Relaxed crystal structures

Hf3N2 (P-3m1), no spin, relaxed in r2SCAN:
{"group": "P-3m1", "cell": {"a": 3.168, "c": 7.931}, "sites": [["Hf", "1a", 0, 0, 0], ["Hf", "2d", "1/3", "2/3", 0.3373], ["N", "2d", "1/3", "2/3", 0.8405]]}
